Relaxed point defects in InGaAl2P4 (Pmn21)

Each is one defect in a periodic cell, named by the atoms that it adds and removes. Nearby atoms may have rearranged, and its site needn't be the most stable one. Unless it was free, the lattice is the bulk crystal's, which may come from another functional.

P in place of one In atom (Al16Ga8In7P33, charge +2), relaxed in r2SCAN:
64
Lattice="7.8756 6.794 -6.4708 7.8756 -6.794 -6.4708 -7.8756 6.794 -6.4708" pbc="T T T"
P 7.877 5.687 -16.827
Al 5.905 4.521 -16.178
Al 9.849 4.52 -16.178
P 7.878 1.273 -13.871
P 5.746 4.466 -13.807
P 10.006 4.465 -13.807
P 2.034 11.213 -13.811
P 1.855 4.624 -13.73
P 3.89 1.135 -13.608
P 11.865 1.135 -13.608
P 3.968 7.913 -13.637
Al 5.895 2.259 -12.959
Al 9.86 2.258 -12.958
Al 1.906 2.283 -12.92
Ga 3.926 5.687 -12.9
In 7.877 5.665 -12.948
Al 2.016 9.016 -12.923
In 0.001 12.452 -12.912
P 0 5.697 -10.667
P 3.953 -1.286 -10.561
P 11.801 -1.286 -10.56
P -1.86 2.299 -10.569
P 1.862 2.297 -10.568
P 6.02 2.296 -10.568
P 9.735 2.296 -10.567
P 3.967 5.527 -10.555
P -1.893 9.114 -10.577
P 1.895 9.114 -10.577
P 7.877 -1.105 -10.453
P 7.878 5.693 -10.391
Al -1.997 4.5 -9.789
Al 2 4.499 -9.791
Ga 0.001 8.012 -9.788
Al 5.957 -2.248 -9.733
Al 9.797 -2.248 -9.735
In 3.942 1.112 -9.723
Ga 7.877 1.114 -9.74
In 11.812 1.112 -9.723
Ga 0.001 1.162 -9.676
Al 5.941 4.5 -9.715
Al 9.814 4.5 -9.715
In -3.952 7.922 -9.688
In 3.955 7.922 -9.688
P 7.877 -5.544 -7.353
P -2.062 4.518 -7.402
P 2.064 4.519 -7.404
P 6.028 -2.166 -7.256
P 7.876 1.015 -7.261
P 0.003 1.281 -7.315
P 5.845 4.42 -7.341
P 3.911 1.118 -7.166
Al 5.973 -4.508 -6.45
P 7.881 -1.106 -6.488
Al 5.862 2.224 -6.453
Al -1.958 2.321 -6.484
Al 1.963 2.322 -6.484
Ga -3.964 5.615 -6.485
Ga 3.967 5.615 -6.484
In 0.001 5.692 -6.524
Ga 3.952 -1.109 -6.43
P 3.912 -1.267 -4.085
P -1.868 2.341 -4.092
P 1.871 2.34 -4.093
Ga 0.001 1.173 -3.26

P in place of one In atom (Al16Ga8In7P33, charge +1, atomic moments summing to 0.5 μB), loosely relaxed in r2SCAN:
64
Lattice="7.8756 6.794 -6.4708 7.8756 -6.794 -6.4708 -7.8756 6.794 -6.4708" pbc="T T T"
P 7.877 5.69 -16.837
Al 5.908 4.518 -16.181
Al 9.846 4.518 -16.182
P 7.877 1.267 -13.855
P 5.772 4.467 -13.81
P 9.983 4.467 -13.81
P 2.046 11.23 -13.811
P 1.952 4.581 -13.743
P 3.903 1.124 -13.615
P 11.852 1.126 -13.615
P 3.961 7.905 -13.629
Al 5.897 2.262 -12.958
Al 9.857 2.262 -12.958
In 7.877 5.665 -12.955
Al 1.936 2.297 -12.937
Ga 3.939 5.659 -12.915
Al 1.999 9.031 -12.934
In 0.001 12.464 -12.926
P 3.947 -1.285 -10.568
P 11.807 -1.285 -10.569
P -1.864 2.304 -10.577
P 1.867 2.305 -10.577
P 6.018 2.3 -10.57
P 9.736 2.3 -10.57
P 3.96 5.523 -10.56
P 0.001 5.702 -10.617
P -1.885 9.112 -10.578
P 1.889 9.112 -10.579
P 7.877 -1.105 -10.409
P 7.877 5.692 -10.39
Al -1.974 4.512 -9.786
Al 1.977 4.512 -9.786
Ga 0.002 7.985 -9.774
Al 5.935 -2.258 -9.707
Al 9.82 -2.257 -9.707
In 3.94 1.114 -9.717
Ga 7.877 1.134 -9.705
In 11.814 1.113 -9.717
Ga 0.002 1.168 -9.69
Al 5.933 4.503 -9.714
Al 9.821 4.503 -9.714
In 3.954 7.92 -9.696
P -2.05 4.509 -7.395
P 2.055 4.508 -7.395
P 7.878 -5.524 -7.349
P 5.926 -2.214 -7.272
P 7.877 1.103 -7.265
P 0.001 1.28 -7.324
P 5.831 4.435 -7.339
P 3.917 1.112 -7.159
Al 5.944 -4.497 -6.466
P 7.877 -1.111 -6.505
Al 5.879 2.236 -6.463
Al -1.963 2.312 -6.488
Al 1.965 2.312 -6.488
Ga -3.949 5.614 -6.49
Ga 3.953 5.615 -6.49
In 0.002 5.688 -6.486
Ga 3.94 -1.135 -6.444
P 3.918 -1.271 -4.089
P -1.868 2.338 -4.1
P 1.87 2.338 -4.1
Ga 0.002 1.174 -3.256
In 3.925 1.126 -3.226

In in place of one P atom (Al16Ga8In9P31, charge -2), loosely relaxed in r2SCAN:
64
Lattice="7.8756 6.794 -6.4708 7.8756 -6.794 -6.4708 -7.8756 6.794 -6.4708" pbc="T T T"
P 7.873 5.722 -16.837
Al 5.887 4.569 -16.189
Al 9.86 4.569 -16.189
P 2.085 4.451 -13.887
P 7.874 1.347 -13.772
P 5.803 4.502 -13.818
P 9.942 4.502 -13.818
P 2.059 11.287 -13.818
P 3.955 1.099 -13.636
P 11.793 1.1 -13.637
P 3.912 7.886 -13.605
Al 1.996 2.287 -12.964
Al 1.946 9.083 -12.959
Al 5.898 2.303 -12.944
Al 9.85 2.303 -12.944
Ga 3.907 5.604 -12.947
In 7.873 5.693 -12.948
In -0.002 12.474 -12.924
P 3.963 -1.268 -10.57
P 11.783 -1.268 -10.57
P -1.933 2.258 -10.588
P 1.929 2.258 -10.587
P 6 2.331 -10.581
P 9.748 2.331 -10.581
P 4.009 5.499 -10.577
P -1.885 9.213 -10.593
P 1.882 9.213 -10.592
P 7.874 -1.116 -10.445
P 7.874 5.698 -10.385
In -0.002 5.669 -10.288
Al 5.916 -2.305 -9.756
Al 9.831 -2.305 -9.756
Ga 7.874 1.169 -9.756
In 3.97 1.095 -9.689
In 11.778 1.095 -9.689
Ga -0.002 1.218 -9.729
Al -2.091 4.442 -9.682
Al 2.088 4.442 -9.681
Al 5.946 4.526 -9.716
Al 9.801 4.526 -9.717
In -3.882 7.9 -9.729
In 3.879 7.899 -9.73
Ga -0.001 8.081 -9.702
P 5.787 -2.343 -7.416
P 7.874 1.307 -7.412
P 7.874 -5.514 -7.316
P -0.002 1.299 -7.342
P -2.125 4.435 -7.297
P 2.121 4.436 -7.296
P 5.813 4.494 -7.346
P 3.96 1.092 -7.134
In -0.002 5.677 -6.581
Al 5.876 -4.507 -6.494
Ga 3.964 -1.191 -6.477
In 7.874 -1.12 -6.492
Al -1.995 2.255 -6.451
Al 1.991 2.256 -6.452
Al 5.926 2.29 -6.488
Ga -3.948 5.628 -6.455
Ga 3.944 5.629 -6.455
P 3.862 -1.295 -4.106
P -1.874 2.273 -4.094
P 1.872 2.272 -4.094
Ga -0.001 1.16 -3.214

In in place of one P atom (Al16Ga8In9P31, charge -1, atomic moments summing to 0.5 μB), loosely relaxed in r2SCAN:
64
Lattice="7.8756 6.794 -6.4708 7.8756 -6.794 -6.4708 -7.8756 6.794 -6.4708" pbc="T T T"
P 7.874 5.695 -16.845
Al 5.883 4.566 -16.185
Al 9.864 4.565 -16.185
P 2.082 4.454 -13.889
P 7.873 1.367 -13.759
P 5.795 4.512 -13.814
P 9.951 4.513 -13.814
P 2.064 11.293 -13.82
P 3.955 1.106 -13.636
P 11.792 1.106 -13.635
P 3.914 7.893 -13.604
Al 1.991 2.286 -12.977
Al 1.949 9.09 -12.96
Al 5.889 2.317 -12.942
Al 9.858 2.318 -12.942
Ga 3.899 5.612 -12.95
In 7.873 5.688 -12.95
In -0.002 12.476 -12.932
P 3.967 -1.272 -10.578
P 11.78 -1.271 -10.576
P -1.916 2.22 -10.598
P 1.913 2.219 -10.597
P 5.99 2.341 -10.582
P 9.757 2.341 -10.582
P 3.931 5.503 -10.57
P -1.886 9.208 -10.591
P 1.881 9.206 -10.59
P 7.874 -1.096 -10.429
In 0.001 5.709 -10.35
P 7.874 5.693 -10.391
Al 5.922 -2.302 -9.763
Al 9.826 -2.302 -9.762
Ga 7.873 1.199 -9.754
In 3.982 1.082 -9.685
In 11.766 1.084 -9.685
Ga -0.002 1.169 -9.721
Al 5.917 4.532 -9.716
Al 9.831 4.532 -9.716
In -3.888 7.914 -9.721
In 3.884 7.914 -9.721
Ga -0.003 8.117 -9.676
Al -2.081 4.34 -9.635
Al 2.077 4.34 -9.633
P 5.788 -2.342 -7.421
P 7.873 1.321 -7.412
P 7.874 -5.514 -7.324
P -0.002 1.291 -7.344
P -2.101 4.446 -7.284
P 2.1 4.445 -7.282
P 5.808 4.499 -7.348
P 3.958 1.098 -7.133
In 7.871 -1.113 -6.565
Al 5.881 -4.509 -6.507
Ga 3.974 -1.183 -6.479
Al 1.983 2.25 -6.453
Al -1.986 2.25 -6.453
Al 5.922 2.296 -6.49
Ga -3.951 5.638 -6.464
Ga 3.947 5.638 -6.462
In 0 5.712 -6.544
P 3.94 -1.29 -4.099
P -1.873 2.273 -4.096
P 1.87 2.273 -4.096
Ga -0.001 1.153 -3.219

P in place of one Ga atom (Al40Ga19In20P81, charge +2), relaxed in r2SCAN:
160
Lattice="-15.7512 0 0 -7.8756 -6.794 12.9416 -7.8756 13.588 6.4708" pbc="T T T"
P -17.534 2.246 2.411
P -13.969 2.243 2.413
P -9.756 2.316 2.353
P -5.995 2.315 2.353
P -7.877 -1.105 2.54
P -15.753 -0.97 2.567
P -15.751 1.179 3.208
Ga -7.875 1.16 3.224
Al -9.839 4.516 3.222
Al -5.913 4.516 3.221
In -11.77 1.071 3.259
In -3.978 1.071 3.26
Al -17.673 4.544 3.251
Al -13.83 4.544 3.25
P -15.749 1.268 5.463
P -17.835 -2.319 5.605
P -13.668 -2.319 5.605
P -9.939 -2.32 5.596
P -5.814 -2.319 5.596
P -7.874 1.264 5.597
P -17.818 4.495 5.602
P -13.685 4.497 5.601
P -9.939 4.479 5.591
P -5.813 4.48 5.591
P -15.749 8.073 5.595
P -7.874 8.067 5.591
P -21.557 11.274 5.597
P -17.818 11.269 5.587
P -13.685 11.27 5.587
P -9.947 11.272 5.599
P -19.709 1.09 5.792
P -11.79 1.09 5.792
P -19.694 7.896 5.785
P -11.805 7.896 5.785
In -15.751 -1.175 6.447
Al -17.773 2.295 6.41
Al -13.725 2.296 6.41
Al -17.729 9.069 6.449
Al -13.771 9.069 6.45
Ga -19.68 12.412 6.445
Ga -11.824 12.412 6.446
In -7.876 12.473 6.401
Ga -19.708 -1.183 6.48
Ga -11.795 -1.183 6.481
In -7.876 -1.128 6.477
Al -9.83 2.287 6.46
Al -5.918 2.288 6.46
Ga -19.71 5.63 6.465
Ga -11.794 5.63 6.465
In -15.752 5.694 6.485
In -7.876 5.679 6.469
Al -21.658 9.069 6.45
Al -9.842 9.069 6.451
In -15.752 12.464 6.458
P -17.623 -4.483 8.833
P -13.88 -4.484 8.833
P -9.749 -4.486 8.827
P -6.002 -4.486 8.827
P -19.696 -1.278 8.846
P -11.808 -1.279 8.847
P -21.757 2.322 8.83
P -17.612 2.309 8.783
P -13.892 2.308 8.782
P -9.747 2.323 8.83
P -19.698 5.535 8.833
P -11.807 5.535 8.832
P -17.619 9.106 8.823
P -13.884 9.105 8.824
P -21.781 9.157 8.828
P -9.721 9.158 8.828
P -19.669 12.305 8.821
P -11.835 12.305 8.822
P -15.752 -1.084 8.99
P -7.877 -1.103 9.032
P -23.628 5.711 9.021
P -15.753 5.691 9.023
Al -21.672 -2.289 9.695
Al -17.712 -2.278 9.677
Al -13.791 -2.278 9.677
Al -9.83 -2.289 9.696
In -19.688 1.124 9.69
In -11.814 1.123 9.689
Ga -15.751 1.18 9.687
Ga -7.876 1.175 9.69
Al -21.669 4.527 9.69
Al -17.719 4.518 9.672
Al -13.785 4.518 9.671
Al -9.834 4.527 9.691
In -19.695 7.937 9.7
In -11.806 7.937 9.699
Ga -23.626 7.979 9.706
Ga -15.751 7.963 9.699
Al -21.614 11.339 9.719
Al -17.695 11.297 9.695
Al -13.809 11.297 9.694
Al -9.888 11.34 9.719
P -7.873 -5.531 12.03
P -13.681 4.468 12.05
P -15.749 -5.523 12.068
P -21.565 -2.333 12.084
P -17.814 -2.314 12.053
P -13.689 -2.313 12.052
P -9.938 -2.333 12.085
P -23.625 1.275 12.063
P -15.75 1.273 12.057
P -21.562 4.48 12.064
P -17.823 4.466 12.05
P -9.941 4.479 12.064
P -23.625 8.074 12.075
P -15.749 8.062 12.072
P -19.686 1.093 12.247
P -11.814 1.093 12.246
P -19.693 -5.692 12.274
P -11.805 -5.691 12.274
P -19.686 7.893 12.251
P -11.814 7.893 12.25
Al -21.675 -4.545 12.889
Al -17.721 -4.512 12.914
Al -13.778 -4.511 12.913
Al -9.824 -4.545 12.889
Ga -19.685 -1.178 12.919
Ga -11.818 -1.178 12.918
In -23.627 -1.11 12.918
In -15.752 -1.118 12.931
Al -25.604 2.275 12.913
Al -21.648 2.276 12.913
Al -17.727 2.27 12.917
Al -13.773 2.271 12.917
Ga -19.689 5.617 12.924
Ga -11.815 5.617 12.923
In -23.627 5.672 12.934
In -15.752 5.657 12.914
Al -25.606 9.051 12.931
Al -21.645 9.051 12.931
Al -17.726 9.063 12.921
Al -13.774 9.064 12.921
P -19.715 -1.328 15.295
P -11.789 -1.328 15.295
P -25.505 2.306 15.29
P -21.751 2.306 15.29
P -17.632 2.291 15.296
P -13.872 2.291 15.295
P -27.565 5.515 15.302
P -19.691 5.516 15.303
P -23.628 -1.087 15.477
P -15.753 -1.112 15.484
P -23.628 5.686 15.486
P -15.752 5.662 15.477
Al -17.721 4.502 16.149
Al -13.782 4.501 16.148
Ga -15.751 7.944 16.112
In -27.554 1.095 16.171
In -19.7 1.096 16.171
Ga -23.627 1.194 16.164
Ga -15.751 1.163 16.157
Al -25.589 4.511 16.151
Al -21.666 4.511 16.151
In -27.567 7.909 16.17
In -19.686 7.909 16.17
Ga -23.627 7.958 16.162

P in place of one Al atom (Al39Ga20In20P81, charge +2), relaxed in r2SCAN:
160
Lattice="-15.7512 0 0 -7.8756 -6.794 12.9416 -7.8756 13.588 6.4708" pbc="T T T"
P -13.875 2.31 2.313
P -17.614 2.312 2.381
P -9.745 2.315 2.368
P -6.007 2.313 2.364
P -7.877 -1.101 2.543
P -15.75 -1.097 2.564
In -11.826 1.127 3.169
In -3.942 1.113 3.225
Ga -15.715 1.18 3.181
Ga -7.874 1.165 3.224
Al -17.716 4.524 3.203
Al -13.791 4.48 3.183
Al -9.832 4.526 3.199
Al -5.914 4.521 3.205
P -17.809 -2.288 5.591
P -13.692 -2.337 5.581
P -9.971 -2.26 5.595
P -5.808 -2.302 5.593
P -15.629 1.314 5.641
P -7.906 1.273 5.602
P -13.702 4.363 5.646
P -17.833 4.486 5.581
P -9.93 4.49 5.579
P -5.813 4.476 5.582
P -15.74 8.045 5.593
P -7.877 8.066 5.585
P -21.563 11.271 5.59
P -17.817 11.259 5.588
P -13.685 11.262 5.589
P -9.95 11.251 5.59
P -19.654 1.105 5.783
P -11.937 1.17 5.801
P -19.694 7.892 5.78
P -11.837 7.854 5.774
Al -9.858 9.047 6.449
Al -21.656 9.071 6.447
Ga -19.689 12.407 6.45
Ga -19.689 -1.167 6.464
In -15.726 -1.169 6.494
Ga -11.874 -1.194 6.495
In -7.874 -1.121 6.475
Al -17.726 2.326 6.484
P -13.78 2.291 6.455
Al -9.848 2.331 6.48
Al -5.899 2.281 6.452
Ga -19.711 5.628 6.463
Ga -11.768 5.599 6.496
In -15.811 5.677 6.497
In -7.857 5.687 6.471
Al -17.729 9.059 6.453
Al -13.776 9.066 6.455
Ga -11.816 12.406 6.454
In -15.751 12.461 6.457
In -7.882 12.457 6.458
P -13.865 2.318 8.708
P -17.622 -4.476 8.828
P -13.882 -4.488 8.832
P -9.753 -4.474 8.824
P -6.006 -4.477 8.831
P -19.694 -1.274 8.831
P -11.822 -1.287 8.849
P -21.757 2.316 8.827
P -17.64 2.33 8.838
P -9.734 2.325 8.835
P -19.695 5.522 8.832
P -11.794 5.536 8.847
P -21.758 9.103 8.823
P -17.63 9.118 8.83
P -13.882 9.113 8.826
P -9.744 9.115 8.825
P -19.692 12.313 8.838
P -11.816 12.312 8.829
P -15.756 -1.12 9.027
P -7.879 -1.104 9.021
P -23.624 5.696 9.019
P -15.767 5.711 9.03
Ga -15.793 1.149 9.646
Al -13.787 4.576 9.644
Al -21.667 -2.277 9.688
Al -17.736 -2.287 9.699
Al -13.794 -2.299 9.706
Al -9.826 -2.287 9.701
In -19.709 1.108 9.712
In -11.765 1.097 9.686
Ga -7.86 1.161 9.7
Al -21.665 4.518 9.693
Al -17.729 4.533 9.704
Al -9.821 4.526 9.707
In -19.692 7.917 9.703
In -11.812 7.947 9.71
Ga -23.628 7.968 9.694
Ga -15.755 7.998 9.703
Al -21.666 11.301 9.673
Al -17.711 11.321 9.686
Al -13.791 11.318 9.687
Al -9.844 11.318 9.683
P -15.731 1.29 12.019
P -13.689 4.477 12.018
P -15.749 -5.522 12.073
P -7.883 -5.531 12.058
P -21.561 -2.315 12.064
P -17.819 -2.312 12.075
P -13.686 -2.321 12.07
P -9.944 -2.314 12.077
P -23.622 1.273 12.072
P -21.56 4.486 12.064
P -17.821 4.485 12.067
P -9.94 4.48 12.068
P -23.632 8.069 12.066
P -15.761 8.091 12.071
P -19.677 -5.703 12.244
P -11.824 1.112 12.23
P -11.808 -5.699 12.264
P -19.684 1.1 12.26
P -19.688 7.9 12.253
P -11.816 7.906 12.255
Al -21.648 -4.531 12.867
Al -17.723 -4.52 12.919
Al -13.773 -4.527 12.928
Al -9.846 -4.523 12.928
Ga -19.695 -1.174 12.934
Ga -11.82 -1.17 12.922
In -23.623 -1.123 12.937
In -15.747 -1.111 12.918
Al -25.599 2.278 12.917
Al -21.647 2.285 12.921
Al -17.719 2.28 12.907
Al -13.775 2.29 12.914
Ga -19.692 5.627 12.935
Ga -11.814 5.623 12.914
In -23.625 5.677 12.941
In -15.756 5.685 12.925
Al -21.655 9.045 12.931
Al -25.598 9.079 12.925
Al -17.744 9.098 12.922
Al -13.778 9.082 12.927
P -19.699 -1.278 15.323
P -11.814 -1.269 15.295
P -25.499 2.306 15.293
P -21.758 2.318 15.295
P -17.619 2.312 15.286
P -13.88 2.319 15.286
P -27.57 5.514 15.29
P -19.692 5.522 15.306
P -23.616 -1.109 15.51
P -15.751 -1.095 15.474
P -23.631 5.693 15.491
P -15.752 5.692 15.479
Al -25.592 4.514 16.149
Ga -15.756 7.965 16.149
In -27.568 1.124 16.169
In -19.691 1.131 16.156
Ga -23.621 1.173 16.155
Ga -15.749 1.175 16.152
Al -21.667 4.521 16.156
Al -17.714 4.517 16.15
Al -13.791 4.521 16.152
In -27.564 7.909 16.156
In -19.685 7.913 16.179
Ga -23.632 7.962 16.168

Ga in place of one P atom (Al40Ga21In20P79, charge -2), relaxed in r2SCAN:
160
Lattice="-15.7512 0 0 -7.8756 -6.794 12.9416 -7.8756 13.588 6.4708" pbc="T T T"
P -17.66 2.291 2.36
P -13.841 2.288 2.36
P -9.745 2.307 2.359
P -6.008 2.306 2.359
P -7.877 -1.115 2.543
P -15.753 -1.091 2.557
In -11.813 1.092 3.22
In -3.936 1.094 3.218
Ga -15.751 1.208 3.21
Ga -7.876 1.162 3.214
Al -17.742 4.513 3.228
Al -13.761 4.512 3.226
Al -9.822 4.522 3.21
Al -5.931 4.522 3.21
P -17.816 -2.317 5.588
P -13.688 -2.316 5.587
P -9.941 -2.321 5.591
P -5.812 -2.319 5.591
P -15.75 1.285 5.6
P -7.875 1.269 5.591
P -17.862 4.452 5.629
P -13.644 4.454 5.628
P -9.938 4.48 5.591
P -5.815 4.48 5.591
P -15.749 8.117 5.619
P -7.873 8.071 5.596
P -21.564 11.277 5.595
P -17.824 11.277 5.591
P -13.679 11.278 5.591
P -9.94 11.275 5.595
P -19.69 1.089 5.779
P -11.811 1.089 5.78
P -19.679 7.892 5.78
P -11.82 7.893 5.781
Al -9.855 2.277 6.444
Al -5.895 2.276 6.443
In -15.753 5.677 6.366
Al -21.64 9.067 6.442
Al -9.859 9.066 6.443
Ga -19.691 -1.176 6.459
Ga -11.813 -1.176 6.459
In -15.752 -1.106 6.46
In -7.877 -1.121 6.473
Al -17.735 2.273 6.473
Al -13.766 2.274 6.473
Ga -19.695 5.616 6.476
Ga -11.81 5.617 6.476
In -7.876 5.67 6.463
Al -17.716 9.072 6.462
Al -13.784 9.073 6.462
Ga -19.687 12.417 6.46
Ga -11.816 12.418 6.461
In -15.752 12.461 6.456
In -7.876 12.482 6.471
P -17.623 -4.47 8.83
P -13.881 -4.472 8.83
P -9.737 -4.473 8.813
P -6.016 -4.472 8.814
P -19.69 -1.272 8.828
P -11.817 -1.273 8.828
P -21.749 2.319 8.814
P -17.624 2.3 8.847
P -13.879 2.298 8.847
P -9.756 2.322 8.815
P -21.756 9.103 8.824
P -17.62 9.094 8.839
P -13.882 9.095 8.84
P -9.746 9.105 8.825
P -19.678 12.28 8.833
P -11.825 12.281 8.835
P -19.693 5.52 8.852
P -11.812 5.521 8.851
P -15.753 -1.1 9.019
P -7.878 -1.085 9.014
P -23.628 5.686 9.022
P -15.752 5.671 8.974
Al -21.666 -2.274 9.684
Al -17.716 -2.271 9.692
Al -13.788 -2.272 9.691
Al -9.839 -2.274 9.682
In -19.697 1.118 9.719
In -11.804 1.118 9.72
Ga -15.751 1.168 9.717
Ga -7.876 1.197 9.695
Al -21.664 4.514 9.696
Al -17.705 4.513 9.683
Al -13.798 4.513 9.682
Al -9.841 4.516 9.697
In -19.69 7.913 9.705
Ga -15.75 7.93 9.676
In -11.811 7.914 9.706
Ga -23.626 7.961 9.687
Al -21.669 11.309 9.68
Al -17.708 11.29 9.688
Al -13.795 11.292 9.689
Al -9.834 11.31 9.681
P -21.565 -2.321 12.023
P -9.938 -2.32 12.021
P -23.625 1.267 12.036
P -15.75 -5.517 12.074
P -7.874 -5.513 12.069
P -17.818 -2.311 12.063
P -13.684 -2.31 12.062
P -15.749 1.273 12.09
P -21.561 4.477 12.069
P -17.821 4.474 12.067
P -13.682 4.475 12.066
P -9.944 4.477 12.069
P -23.625 8.066 12.067
P -15.749 8.057 12.057
P -19.69 -5.692 12.256
P -11.809 -5.691 12.257
P -19.702 1.094 12.267
P -11.798 1.093 12.268
P -19.692 7.899 12.258
P -11.808 7.899 12.258
Al -21.647 -4.493 12.926
Al -17.729 -4.513 12.923
Al -13.771 -4.512 12.923
Al -9.852 -4.492 12.925
Ga -19.715 -1.194 12.932
Ga -11.787 -1.194 12.933
In -15.751 -1.128 12.944
Al -25.572 2.268 12.935
Al -21.678 2.269 12.935
Al -17.739 2.268 12.932
Al -13.76 2.269 12.932
Ga -19.693 5.622 12.932
Ga -11.811 5.623 12.933
In -23.628 5.667 12.943
In -15.752 5.664 12.935
Al -25.598 9.073 12.926
Al -21.653 9.074 12.926
Al -17.721 9.063 12.915
Al -13.779 9.064 12.916
In -23.628 -1.126 13.065
P -19.643 -1.295 15.303
P -11.862 -1.296 15.304
P -17.639 2.312 15.308
P -13.863 2.312 15.308
P -25.494 2.378 15.3
P -21.757 2.378 15.301
P -27.583 5.554 15.309
P -19.672 5.554 15.308
P -15.753 -1.095 15.495
P -23.628 5.709 15.498
P -15.753 5.69 15.49
Ga -23.628 -1.121 15.591
In -27.513 1.102 16.149
In -19.737 1.102 16.15
Ga -23.624 1.156 16.146
Ga -15.75 1.182 16.156
Al -25.608 4.542 16.152
Al -21.645 4.543 16.151
Al -17.715 4.516 16.158
Al -13.788 4.516 16.158
In -27.579 7.939 16.176
In -19.675 7.939 16.177
Ga -23.627 7.976 16.169
Ga -15.751 7.967 16.166
